Relaxed structures from a DFT study of N on C's site at the Si core of the basal 30° Shockley partial in SiC (P63mc)

They can include metastable forms and reference structures, such as a clean host or a free molecule. Learned potentials proposed many of the starting structures, and made any amorphous part.

The defect in the perfect supercell (C447NSi448, charge -1), relaxed in r2SCAN:
896
Lattice="18.6574 -20.1532 -1.5388 18.6574 20.1532 1.5388 0 0 12.3107" pbc="T T T"
Si 17.752 -17.624 0.023
C 17.772 -15.75 -0.012
Si 15.987 -15.116 -0.002
Si 21.32 -15.116 0.001
C 15.993 -13.229 -0.001
C 21.319 -13.229 -0.002
Si 14.215 -12.595 0
Si 19.546 -12.592 0.002
Si 24.876 -12.594 0
C 14.216 -10.701 0.002
C 19.546 -10.7 0.001
C 24.876 -10.7 0.001
Si 10.661 -10.077 0.001
Si 15.992 -10.076 0.001
Si 21.323 -10.076 0.001
Si 26.653 -10.076 0.001
C 10.661 -8.188 0
C 15.992 -8.188 0
C 21.322 -8.188 0
C 26.653 -8.188 0
Si 7.106 -7.557 0
Si 12.437 -7.557 0
Si 17.768 -7.556 0
Si 23.099 -7.557 0
Si 28.43 -7.557 0
C 7.105 -5.662 -0.001
C 12.436 -5.662 -0.001
C 17.767 -5.662 -0.001
C 23.098 -5.662 -0.001
C 28.429 -5.662 -0.001
Si 5.328 -5.038 -0.001
Si 10.659 -5.039 -0.001
Si 15.99 -5.038 -0.001
Si 21.322 -5.038 -0.001
Si 26.652 -5.039 0
Si 31.982 -5.038 0
C 10.66 -3.15 0
C 5.329 -3.15 0
C 15.991 -3.15 0
C 21.322 -3.15 0
C 26.653 -3.15 0
C 31.984 -3.149 0.001
Si 3.554 -2.518 0
Si 8.883 -2.518 0
Si 14.214 -2.518 0
Si 19.545 -2.518 0
Si 24.877 -2.518 0
Si 30.207 -2.518 0.001
C 3.553 -0.622 0.002
C 8.884 -0.624 0.001
C 14.215 -0.624 0.001
C 19.546 -0.624 0.001
C 24.878 -0.624 0.001
C 30.21 -0.622 0.002
C 35.548 -0.609 0.002
Si 5.333 -0.001 0.001
Si 10.661 0 0.001
Si 15.992 0 0.001
Si 21.324 0 0.001
Si 26.655 0 0.002
Si 31.989 0.002 0.002
C 18.66 -18.267 1.523
Si 20.436 -17.639 1.543
C 15.104 -15.74 1.536
C 20.431 -15.743 1.537
Si 18.657 -15.116 1.539
C 13.327 -13.226 1.539
C 18.656 -13.229 1.537
C 23.986 -13.226 1.538
Si 16.879 -12.597 1.539
Si 22.209 -12.596 1.539
C 11.55 -10.7 1.54
C 16.881 -10.702 1.54
C 22.211 -10.701 1.539
Si 13.326 -10.077 1.54
Si 18.658 -10.076 1.54
Si 23.988 -10.077 1.54
C 7.995 -8.188 1.539
C 13.326 -8.188 1.539
C 18.656 -8.188 1.539
C 23.987 -8.188 1.539
C 29.318 -8.188 1.539
Si 9.772 -7.558 1.539
Si 15.103 -7.557 1.539
Si 20.433 -7.558 1.539
Si 25.764 -7.557 1.539
C 9.771 -5.663 1.538
C 15.102 -5.662 1.538
C 20.433 -5.663 1.538
C 25.764 -5.662 1.538
C 31.094 -5.663 1.538
Si 7.994 -5.038 1.538
Si 13.325 -5.038 1.538
Si 18.656 -5.038 1.538
Si 23.987 -5.038 1.538
Si 29.318 -5.038 1.538
C 7.994 -3.15 1.539
C 13.325 -3.15 1.539
C 18.657 -3.15 1.539
C 23.988 -3.149 1.539
C 29.319 -3.149 1.539
Si 6.218 -2.519 1.539
Si 11.548 -2.518 1.539
Si 16.88 -2.519 1.539
Si 22.211 -2.518 1.539
Si 27.542 -2.518 1.539
Si 32.872 -2.518 1.54
C 0.885 -0.612 1.535
C 6.218 -0.625 1.54
C 11.549 -0.624 1.54
C 16.88 -0.624 1.54
C 22.212 -0.624 1.54
C 27.543 -0.624 1.54
C 32.875 -0.624 1.541
Si 2.666 -0.001 1.544
Si 7.994 0.001 1.539
Si 13.325 0.001 1.54
Si 18.657 0 1.54
Si 23.989 0.001 1.54
Si 29.319 0.001 1.541
Si 34.647 -0.001 1.541
C 2.648 1.887 1.533
C 7.994 1.889 1.538
C 13.326 1.889 1.539
C 18.657 1.888 1.539
C 23.988 1.889 1.54
C 29.32 1.889 1.54
C 34.662 1.886 1.53
Si 4.436 2.523 1.531
Si 9.77 2.52 1.539
Si 15.102 2.52 1.539
Si 20.433 2.52 1.539
Si 25.765 2.52 1.54
Si 31.095 2.521 1.539
C 4.436 4.414 1.536
C 9.769 4.414 1.537
C 15.101 4.414 1.538
C 20.433 4.414 1.538
C 25.764 4.415 1.538
C 31.094 4.415 1.538
Si 7.993 5.038 1.537
Si 13.324 5.038 1.538
Si 18.656 5.038 1.538
Si 23.987 5.038 1.539
Si 29.317 5.038 1.538
C 7.994 6.926 1.538
C 13.325 6.927 1.539
C 18.656 6.926 1.539
C 23.987 6.927 1.539
C 29.318 6.927 1.539
Si 11.549 7.558 1.539
Si 16.88 7.558 1.539
Si 22.211 7.558 1.539
Si 27.541 7.558 1.54
C 11.55 9.453 1.54
C 16.88 9.452 1.54
C 22.211 9.453 1.54
C 27.542 9.453 1.54
Si 13.327 10.077 1.54
Si 18.657 10.076 1.54
Si 23.988 10.077 1.54
C 13.327 11.965 1.539
C 18.657 11.965 1.539
C 23.987 11.965 1.539
Si 15.103 12.596 1.539
Si 20.434 12.596 1.539
C 15.103 14.492 1.538
C 20.432 14.491 1.538
Si 18.655 15.11 1.538
C 18.657 17.003 1.539
Si 16.883 17.635 1.54
Si 18.66 20.125 1.542
Si 17.764 -17.63 3.072
C 17.768 -15.739 3.074
Si 15.991 -15.114 3.076
Si 21.322 -15.115 3.077
C 15.991 -13.226 3.078
C 21.321 -13.227 3.077
Si 14.214 -12.594 3.079
Si 19.545 -12.595 3.077
Si 24.875 -12.594 3.077
C 14.215 -10.7 3.079
C 19.545 -10.701 3.079
C 24.876 -10.7 3.079
Si 10.661 -10.076 3.079
Si 15.992 -10.076 3.079
Si 21.322 -10.077 3.078
Si 26.653 -10.076 3.079
C 10.661 -8.188 3.078
C 15.992 -8.188 3.078
C 21.322 -8.188 3.078
C 26.653 -8.188 3.078
Si 7.107 -7.557 3.078
Si 12.437 -7.557 3.078
Si 17.768 -7.556 3.078
Si 23.099 -7.557 3.078
Si 28.43 -7.557 3.078
C 7.105 -5.662 3.077
C 12.436 -5.662 3.077
C 17.767 -5.662 3.077
C 23.098 -5.662 3.077
C 28.429 -5.662 3.077
Si 5.329 -5.04 3.077
Si 10.659 -5.038 3.077
Si 15.991 -5.038 3.077
Si 21.322 -5.039 3.077
Si 26.652 -5.038 3.077
Si 31.982 -5.039 3.077
C 5.329 -3.151 3.077
C 31.984 -3.151 3.078
C 10.66 -3.15 3.077
C 15.991 -3.15 3.078
C 21.322 -3.15 3.078
C 26.653 -3.15 3.078
Si 3.553 -2.518 3.079
Si 8.883 -2.518 3.078
Si 14.214 -2.518 3.078
Si 19.546 -2.518 3.078
Si 24.877 -2.518 3.078
Si 30.208 -2.518 3.078
C 3.553 -0.624 3.079
C 8.883 -0.624 3.079
C 14.215 -0.624 3.079
C 19.546 -0.624 3.079
C 24.878 -0.623 3.079
C 30.21 -0.623 3.079
C 35.54 -0.622 3.08
Si 0.003 -0.002 3.083
Si 5.331 -0.001 3.078
Si 10.661 0 3.078
Si 15.992 0 3.078
Si 21.323 0 3.079
Si 26.656 0.001 3.079
Si 31.987 0 3.08
C 5.323 1.889 3.074
C 10.66 1.888 3.077
C 15.991 1.889 3.078
C 21.322 1.889 3.078
C 26.654 1.889 3.079
C 31.99 1.889 3.076
Si 7.105 2.519 3.076
Si 12.437 2.518 3.078
Si 17.768 2.519 3.078
Si 23.1 2.519 3.078
Si 28.431 2.517 3.079
Si 33.769 2.521 3.079
C 7.103 4.414 3.076
C 12.435 4.414 3.077
C 17.767 4.414 3.077
C 23.098 4.414 3.077
C 28.43 4.414 3.077
Si 5.327 5.039 3.076
Si 10.658 5.038 3.077
Si 15.99 5.038 3.077
Si 21.322 5.038 3.077
Si 26.653 5.038 3.078
Si 31.983 5.039 3.076
C 10.66 6.927 3.077
C 15.991 6.927 3.078
C 21.322 6.927 3.078
C 26.653 6.927 3.078
Si 8.883 7.557 3.077
Si 14.214 7.558 3.078
Si 19.545 7.558 3.078
Si 24.876 7.558 3.078
Si 30.206 7.558 3.078
C 8.884 9.452 3.079
C 14.215 9.452 3.079
C 19.546 9.452 3.079
C 24.876 9.452 3.079
Si 10.661 10.077 3.079
Si 15.992 10.077 3.078
Si 21.322 10.076 3.079
Si 26.653 10.077 3.078
C 15.992 11.966 3.078
C 21.322 11.965 3.078
Si 12.437 12.596 3.078
Si 17.768 12.595 3.078
Si 23.098 12.596 3.078
C 17.768 14.491 3.077
C 23.097 14.491 3.077
Si 15.992 15.116 3.077
Si 21.321 15.115 3.076
C 15.993 17.008 3.077
C 21.32 17.007 3.077
Si 19.544 17.635 3.077
C 18.658 -18.264 4.617
Si 20.436 -17.632 4.616
C 15.104 -15.741 4.615
C 20.431 -15.738 4.614
Si 18.656 -15.114 4.615
C 13.326 -13.226 4.617
C 18.656 -13.225 4.617
C 23.987 -13.226 4.616
Si 16.879 -12.594 4.617
Si 22.21 -12.596 4.616
C 11.55 -10.701 4.618
C 16.881 -10.7 4.618
C 22.211 -10.701 4.617
Si 13.327 -10.076 4.617
Si 18.657 -10.077 4.618
Si 23.988 -10.076 4.617
C 7.995 -8.188 4.617
C 13.326 -8.188 4.617
C 18.657 -8.188 4.617
C 23.987 -8.188 4.617
C 29.318 -8.188 4.617
Si 9.772 -7.557 4.617
Si 15.103 -7.558 4.617
Si 20.434 -7.557 4.617
Si 25.764 -7.558 4.617
C 9.771 -5.662 4.616
C 15.102 -5.663 4.616
C 20.433 -5.662 4.616
C 25.764 -5.662 4.616
C 31.095 -5.663 4.616
Si 7.994 -5.038 4.616
Si 13.325 -5.038 4.616
Si 18.656 -5.038 4.616
Si 23.987 -5.038 4.616
Si 29.318 -5.038 4.616
C 7.994 -3.15 4.616
C 13.325 -3.15 4.617
C 18.657 -3.149 4.617
C 23.988 -3.15 4.617
C 29.319 -3.149 4.617
Si 6.217 -2.518 4.616
Si 11.548 -2.519 4.617
Si 16.879 -2.518 4.617
Si 22.211 -2.519 4.617
Si 27.542 -2.518 4.617
Si 32.872 -2.519 4.617
C 0.888 -0.624 4.619
C 6.217 -0.624 4.617
C 11.549 -0.624 4.617
C 16.88 -0.624 4.617
C 22.212 -0.624 4.617
C 27.544 -0.624 4.618
C 32.874 -0.625 4.618
Si 2.663 0.002 4.616
Si 7.993 0.001 4.618
Si 13.325 0 4.617
Si 18.657 0 4.617
Si 23.988 0.001 4.618
Si 29.32 0.001 4.617
Si 34.648 0 4.621
C 2.664 1.889 4.617
C 7.993 1.889 4.615
C 13.325 1.889 4.617
C 18.657 1.889 4.617
C 23.988 1.889 4.617
C 29.321 1.889 4.617
C 34.651 1.887 4.616
Si 4.439 2.521 4.617
Si 9.769 2.52 4.615
Si 15.102 2.52 4.617
Si 20.433 2.52 4.617
Si 25.765 2.52 4.617
Si 31.097 2.52 4.617
C 4.439 4.415 4.614
C 9.77 4.414 4.615
C 15.101 4.414 4.616
C 20.433 4.414 4.616
C 25.764 4.414 4.616
C 31.096 4.415 4.615
Si 7.993 5.038 4.615
Si 13.324 5.038 4.616
Si 18.656 5.038 4.616
Si 23.987 5.038 4.616
Si 29.318 5.038 4.616
C 7.994 6.927 4.616
C 13.325 6.926 4.617
C 18.656 6.927 4.617
C 23.987 6.926 4.617
C 29.318 6.927 4.617
Si 11.549 7.558 4.617
Si 16.88 7.558 4.617
Si 22.211 7.558 4.617
Si 27.541 7.558 4.617
C 11.55 9.453 4.617
C 16.88 9.453 4.617
C 22.211 9.452 4.617
C 27.542 9.453 4.618
Si 13.326 10.076 4.617
Si 18.658 10.076 4.617
Si 23.988 10.076 4.617
C 13.326 11.965 4.617
C 18.657 11.965 4.617
C 23.987 11.965 4.617
Si 15.103 12.597 4.616
Si 20.433 12.596 4.617
C 15.102 14.492 4.615
C 20.432 14.492 4.615
Si 18.655 15.115 4.615
C 18.657 17.006 4.615
Si 16.88 17.635 4.618
Si 17.763 -17.631 6.161
C 17.768 -15.739 6.155
Si 15.991 -15.114 6.155
Si 21.322 -15.115 6.152
C 15.991 -13.227 6.155
C 21.321 -13.227 6.155
Si 14.214 -12.594 6.155
Si 19.545 -12.594 6.156
Si 24.876 -12.594 6.155
C 14.215 -10.7 6.157
C 19.545 -10.701 6.157
C 24.876 -10.7 6.156
Si 10.661 -10.077 6.157
Si 15.992 -10.076 6.156
Si 21.322 -10.077 6.157
Si 26.653 -10.076 6.156
C 10.661 -8.188 6.156
C 15.992 -8.188 6.156
C 21.322 -8.188 6.156
C 26.653 -8.188 6.156
Si 7.107 -7.557 6.156
Si 12.437 -7.557 6.155
Si 17.768 -7.557 6.156
Si 23.099 -7.557 6.155
Si 28.43 -7.557 6.156
C 7.105 -5.662 6.155
C 12.436 -5.662 6.155
C 17.767 -5.662 6.154
C 23.098 -5.662 6.155
C 28.429 -5.662 6.155
Si 5.328 -5.038 6.155
Si 10.659 -5.039 6.155
Si 15.99 -5.038 6.155
Si 21.322 -5.038 6.155
Si 26.652 -5.039 6.155
Si 31.983 -5.039 6.155
C 5.329 -3.15 6.155
C 10.659 -3.15 6.155
C 15.991 -3.15 6.155
C 21.322 -3.15 6.156
C 26.653 -3.15 6.156
C 31.984 -3.15 6.156
Si 3.553 -2.517 6.156
Si 8.883 -2.518 6.156
Si 14.214 -2.518 6.155
Si 19.546 -2.518 6.156
Si 24.877 -2.518 6.156
Si 30.207 -2.518 6.156
C 3.553 -0.622 6.157
C 8.883 -0.624 6.156
C 14.215 -0.624 6.156
C 19.546 -0.624 6.156
C 24.878 -0.624 6.157
C 30.21 -0.623 6.157
C 35.54 -0.625 6.157
Si 0 -0.001 6.158
Si 5.331 0.001 6.156
Si 10.66 0 6.156
Si 15.992 0 6.156
Si 21.324 0 6.156
Si 26.655 0 6.157
Si 31.988 0.001 6.157
C 5.329 1.889 6.155
C 10.659 1.889 6.155
C 15.991 1.889 6.155
C 21.322 1.889 6.156
C 26.654 1.889 6.156
C 31.985 1.889 6.157
Si 7.106 2.517 6.155
Si 12.437 2.519 6.155
Si 17.768 2.519 6.155
Si 23.1 2.519 6.156
Si 28.434 2.519 6.156
Si 33.762 2.515 6.156
C 7.104 4.413 6.154
C 12.435 4.414 6.154
C 17.767 4.414 6.155
C 23.098 4.414 6.155
C 28.43 4.414 6.155
Si 5.328 5.039 6.154
Si 10.658 5.038 6.154
Si 15.99 5.038 6.155
Si 21.322 5.038 6.155
Si 26.653 5.038 6.155
Si 31.983 5.038 6.155
C 10.66 6.927 6.155
C 15.991 6.927 6.155
C 21.322 6.927 6.156
C 26.653 6.927 6.156
Si 8.883 7.558 6.155
Si 14.214 7.558 6.155
Si 19.545 7.558 6.156
Si 24.876 7.558 6.156
Si 30.207 7.557 6.156
C 8.884 9.452 6.156
C 14.215 9.452 6.156
C 19.546 9.452 6.157
C 24.876 9.452 6.156
Si 10.661 10.077 6.156
Si 15.991 10.077 6.156
Si 21.322 10.077 6.156
Si 26.653 10.076 6.157
C 15.991 11.966 6.155
C 21.322 11.965 6.155
Si 12.438 12.596 6.156
Si 17.768 12.596 6.155
Si 23.099 12.595 6.156
C 17.768 14.491 6.154
C 23.098 14.49 6.154
Si 15.991 15.115 6.154
Si 21.322 15.115 6.155
C 15.992 17.004 6.156
C 21.322 17.004 6.156
Si 19.545 17.635 6.157
C 18.66 -18.267 7.711
Si 20.436 -17.639 7.69
C 15.104 -15.74 7.694
C 20.431 -15.743 7.691
Si 18.657 -15.115 7.69
C 13.327 -13.226 7.695
C 18.656 -13.229 7.696
C 23.986 -13.226 7.694
Si 16.879 -12.597 7.694
Si 22.209 -12.596 7.694
C 11.55 -10.7 7.695
C 16.881 -10.702 7.696
C 22.211 -10.702 7.696
Si 13.326 -10.076 7.695
Si 18.657 -10.076 7.695
Si 23.988 -10.077 7.695
C 7.995 -8.188 7.695
C 13.326 -8.188 7.695
C 18.656 -8.188 7.694
C 23.987 -8.188 7.694
C 29.318 -8.188 7.694
Si 9.772 -7.558 7.694
Si 15.103 -7.557 7.694
Si 20.433 -7.558 7.694
Si 25.764 -7.557 7.694
C 9.771 -5.663 7.693
C 15.102 -5.662 7.694
C 20.433 -5.663 7.693
C 25.764 -5.662 7.694
C 31.094 -5.663 7.694
Si 7.994 -5.038 7.694
Si 13.325 -5.038 7.694
Si 18.656 -5.038 7.694
Si 23.987 -5.038 7.694
Si 29.318 -5.038 7.694
C 7.994 -3.15 7.694
C 13.325 -3.15 7.694
C 18.657 -3.15 7.694
C 23.988 -3.149 7.694
C 29.319 -3.149 7.695
Si 6.217 -2.518 7.694
Si 11.548 -2.518 7.694
Si 16.88 -2.519 7.694
Si 22.211 -2.518 7.694
Si 27.542 -2.518 7.695
Si 32.872 -2.519 7.695
C 0.888 -0.624 7.696
C 6.217 -0.624 7.696
C 11.549 -0.624 7.695
C 16.88 -0.624 7.695
C 22.212 -0.624 7.695
C 27.543 -0.624 7.696
C 32.874 -0.625 7.697
Si 2.663 0.002 7.698
Si 7.993 0.001 7.694
Si 13.325 0.001 7.695
Si 18.657 0 7.695
Si 23.989 0.001 7.695
Si 29.32 0.001 7.697
Si 34.648 0 7.693
C 2.664 1.889 7.694
C 7.993 1.889 7.695
C 13.326 1.889 7.694
C 18.657 1.889 7.694
C 23.988 1.889 7.695
C 29.321 1.889 7.696
C 34.651 1.887 7.696
Si 4.44 2.522 7.692
Si 9.77 2.52 7.695
Si 15.102 2.52 7.694
Si 20.433 2.52 7.694
Si 25.765 2.52 7.695
Si 31.097 2.521 7.695
C 4.439 4.415 7.692
C 9.77 4.414 7.693
C 15.101 4.414 7.694
C 20.433 4.414 7.694
C 25.764 4.414 7.694
C 31.096 4.415 7.694
Si 7.993 5.038 7.693
Si 13.324 5.038 7.694
Si 18.656 5.038 7.694
Si 23.987 5.038 7.694
Si 29.318 5.038 7.694
C 7.994 6.927 7.694
C 13.325 6.927 7.694
C 18.656 6.926 7.694
C 23.987 6.927 7.694
C 29.318 6.927 7.695
Si 11.549 7.558 7.694
Si 16.88 7.558 7.694
Si 22.211 7.558 7.694
Si 27.542 7.558 7.695
C 11.55 9.453 7.695
C 16.88 9.453 7.695
C 22.211 9.453 7.695
C 27.542 9.452 7.695
Si 13.327 10.077 7.695
Si 18.657 10.076 7.695
Si 23.988 10.076 7.695
C 13.327 11.965 7.695
C 18.657 11.965 7.695
C 23.988 11.965 7.694
Si 15.103 12.596 7.694
Si 20.434 12.596 7.694
C 15.103 14.491 7.694
C 20.433 14.491 7.693
Si 18.656 15.113 7.693
C 18.657 17.002 7.694
Si 16.881 17.634 7.695
Si 17.754 -17.621 9.21
C 17.772 -15.749 9.24
Si 15.987 -15.116 9.232
Si 21.32 -15.116 9.228
C 15.993 -13.229 9.234
C 21.319 -13.23 9.234
Si 14.214 -12.595 9.234
Si 19.546 -12.592 9.232
Si 24.876 -12.594 9.233
C 14.216 -10.701 9.234
C 19.546 -10.7 9.234
C 24.876 -10.7 9.234
Si 10.661 -10.076 9.234
Si 15.992 -10.076 9.234
Si 21.323 -10.076 9.234
Si 26.653 -10.076 9.234
C 10.661 -8.188 9.233
C 15.992 -8.188 9.233
C 21.322 -8.188 9.233
C 26.653 -8.188 9.233
Si 7.107 -7.557 9.233
Si 12.437 -7.557 9.233
Si 17.768 -7.556 9.233
Si 23.099 -7.557 9.233
Si 28.43 -7.557 9.233
C 7.105 -5.662 9.232
C 12.436 -5.662 9.232
C 17.767 -5.662 9.232
C 23.098 -5.662 9.232
C 28.429 -5.662 9.233
Si 5.329 -5.039 9.232
Si 10.659 -5.038 9.232
Si 15.99 -5.038 9.232
Si 21.322 -5.038 9.232
Si 26.652 -5.038 9.233
Si 31.982 -5.039 9.233
C 5.329 -3.151 9.233
C 31.984 -3.151 9.234
C 10.66 -3.15 9.233
C 15.991 -3.15 9.233
C 21.322 -3.15 9.233
C 26.653 -3.15 9.233
Si 3.553 -2.518 9.233
Si 8.883 -2.518 9.233
Si 14.214 -2.518 9.233
Si 19.545 -2.518 9.233
Si 24.877 -2.518 9.233
Si 30.208 -2.518 9.234
C 3.553 -0.623 9.235
C 8.883 -0.624 9.234
C 14.215 -0.624 9.234
C 19.546 -0.624 9.234
C 24.878 -0.623 9.234
C 30.21 -0.623 9.235
C 35.54 -0.622 9.236
Si 0.003 -0.001 9.231
Si 5.331 0 9.235
Si 10.661 0 9.234
Si 15.992 0 9.234
Si 21.323 0 9.234
Si 26.656 0.001 9.235
Si 31.987 0 9.235
C 5.324 1.889 9.236
C 10.66 1.889 9.233
C 15.991 1.889 9.233
C 21.322 1.889 9.233
C 26.654 1.889 9.234
C 31.99 1.889 9.238
Si 7.105 2.519 9.233
Si 12.437 2.518 9.233
Si 17.768 2.519 9.233
Si 23.1 2.519 9.233
Si 28.432 2.517 9.234
Si 33.77 2.52 9.233
C 7.103 4.414 9.232
C 12.435 4.414 9.232
C 17.767 4.414 9.232
C 23.098 4.414 9.232
C 28.43 4.414 9.232
Si 5.327 5.039 9.231
Si 10.658 5.038 9.232
Si 15.99 5.038 9.232
Si 21.322 5.038 9.232
Si 26.653 5.038 9.233
Si 31.983 5.039 9.232
C 10.66 6.927 9.233
C 15.991 6.927 9.233
C 21.322 6.927 9.233
C 26.653 6.927 9.233
Si 8.883 7.557 9.233
Si 14.214 7.558 9.233
Si 19.545 7.558 9.233
Si 24.876 7.558 9.233
Si 30.206 7.558 9.234
C 8.884 9.452 9.234
C 14.215 9.452 9.234
C 19.546 9.452 9.234
C 24.876 9.452 9.234
Si 10.661 10.077 9.234
Si 15.992 10.077 9.234
Si 21.322 10.077 9.234
Si 26.653 10.077 9.234
C 15.992 11.966 9.233
C 21.322 11.965 9.233
Si 12.438 12.596 9.233
Si 17.768 12.596 9.234
Si 23.099 12.596 9.233
C 17.768 14.491 9.232
C 23.098 14.49 9.232
Si 15.991 15.115 9.233
Si 21.322 15.115 9.232
C 15.992 17.004 9.234
C 21.322 17.004 9.233
Si 19.545 17.635 9.233
N 18.657 -18.268 10.772
Si 20.461 -17.627 10.77
C 20.419 -15.752 10.77
C 15.101 -15.743 10.77
Si 18.655 -15.105 10.77
C 13.327 -13.227 10.772
C 18.656 -13.223 10.772
C 23.986 -13.226 10.771
Si 16.878 -12.593 10.772
Si 22.21 -12.597 10.772
C 11.55 -10.701 10.773
C 16.881 -10.7 10.773
C 22.211 -10.702 10.773
Si 13.327 -10.077 10.773
Si 18.657 -10.076 10.773
Si 23.988 -10.076 10.773
C 7.995 -8.188 10.772
C 13.326 -8.188 10.772
C 18.657 -8.187 10.772
C 23.987 -8.188 10.772
C 29.318 -8.188 10.772
Si 9.772 -7.557 10.772
Si 15.103 -7.558 10.772
Si 20.434 -7.557 10.772
Si 25.764 -7.558 10.772
C 9.771 -5.663 10.771
C 15.102 -5.663 10.771
C 20.433 -5.662 10.771
C 25.763 -5.662 10.771
C 31.094 -5.663 10.771
Si 7.994 -5.038 10.771
Si 13.325 -5.038 10.771
Si 18.656 -5.038 10.771
Si 23.987 -5.038 10.771
Si 29.318 -5.038 10.772
C 7.994 -3.15 10.772
C 13.325 -3.15 10.772
C 18.657 -3.149 10.772
C 23.988 -3.149 10.772
C 29.319 -3.149 10.773
Si 6.218 -2.518 10.772
Si 11.548 -2.519 10.772
Si 16.879 -2.518 10.772
Si 22.211 -2.519 10.772
Si 27.542 -2.518 10.773
Si 32.872 -2.518 10.773
C 0.885 -0.61 10.781
C 6.218 -0.625 10.773
C 11.549 -0.624 10.773
C 16.88 -0.624 10.773
C 22.212 -0.624 10.773
C 27.543 -0.624 10.774
C 32.875 -0.624 10.774
Si 2.666 0 10.77
Si 7.994 0.001 10.773
Si 13.325 0 10.772
Si 18.657 0 10.773
Si 23.988 0 10.773
Si 29.32 0.001 10.773
Si 34.646 -0.001 10.774
C 2.65 1.886 10.777
C 7.994 1.889 10.772
C 13.325 1.889 10.772
C 18.657 1.889 10.772
C 23.988 1.889 10.773
C 29.32 1.889 10.773
C 34.663 1.886 10.783
Si 4.437 2.522 10.777
Si 9.77 2.52 10.771
Si 15.102 2.52 10.772
Si 20.433 2.52 10.772
Si 25.765 2.52 10.772
Si 31.094 2.521 10.773
C 4.436 4.414 10.77
C 9.77 4.414 10.771
C 15.101 4.414 10.771
C 20.433 4.414 10.771
C 25.764 4.414 10.771
C 31.095 4.415 10.771
Si 7.993 5.038 10.771
Si 13.324 5.038 10.771
Si 18.656 5.038 10.771
Si 23.987 5.038 10.771
Si 29.317 5.038 10.772
C 7.994 6.927 10.772
C 13.325 6.926 10.772
C 18.656 6.927 10.772
C 23.987 6.927 10.772
C 29.318 6.927 10.772
Si 11.549 7.558 10.772
Si 16.88 7.558 10.772
Si 22.211 7.558 10.772
Si 27.541 7.558 10.772
C 11.55 9.453 10.773
C 16.88 9.453 10.773
C 22.211 9.452 10.773
C 27.542 9.453 10.773
Si 13.326 10.076 10.773
Si 18.658 10.076 10.773
Si 23.988 10.076 10.773
C 13.326 11.965 10.772
C 18.657 11.965 10.772
C 23.987 11.965 10.772
Si 15.103 12.597 10.772
Si 20.433 12.596 10.772
C 15.102 14.492 10.772
C 20.432 14.492 10.771
Si 18.655 15.115 10.772
C 18.657 17.007 10.774
Si 16.88 17.635 10.772
C 5.327 1.887 12.31
C 10.66 1.889 12.311
C 15.991 1.889 12.311
C 21.322 1.889 12.311
C 26.654 1.889 12.312
C 31.985 1.89 12.312
Si 7.106 2.517 12.31
Si 12.437 2.519 12.311
Si 17.768 2.519 12.311
Si 23.1 2.519 12.311
Si 28.432 2.519 12.312
Si 33.758 2.514 12.312
C 7.102 4.413 12.309
C 12.435 4.414 12.31
C 17.767 4.414 12.31
C 23.098 4.414 12.31
C 28.429 4.414 12.31
Si 5.326 5.039 12.309
Si 10.658 5.038 12.31
Si 15.99 5.038 12.31
Si 21.322 5.038 12.31
Si 26.652 5.038 12.31
Si 31.98 5.038 12.31
C 10.66 6.927 12.311
C 15.991 6.927 12.311
C 21.322 6.927 12.311
C 26.653 6.927 12.311
Si 8.883 7.558 12.311
Si 14.214 7.558 12.311
Si 19.545 7.558 12.311
Si 24.876 7.558 12.311
Si 30.206 7.557 12.311
C 8.885 9.453 12.312
C 14.215 9.452 12.312
C 19.546 9.452 12.312
C 24.876 9.452 12.312
Si 10.661 10.077 12.311
Si 15.991 10.076 12.312
Si 21.322 10.077 12.311
Si 26.653 10.077 12.312
C 15.991 11.965 12.311
C 21.322 11.965 12.311
Si 12.438 12.596 12.311
Si 17.768 12.595 12.31
Si 23.098 12.596 12.311
C 17.767 14.49 12.31
C 23.097 14.491 12.309
Si 15.992 15.116 12.31
Si 21.321 15.116 12.311
C 15.993 17.007 12.312
C 21.32 17.008 12.312
Si 19.544 17.635 12.313
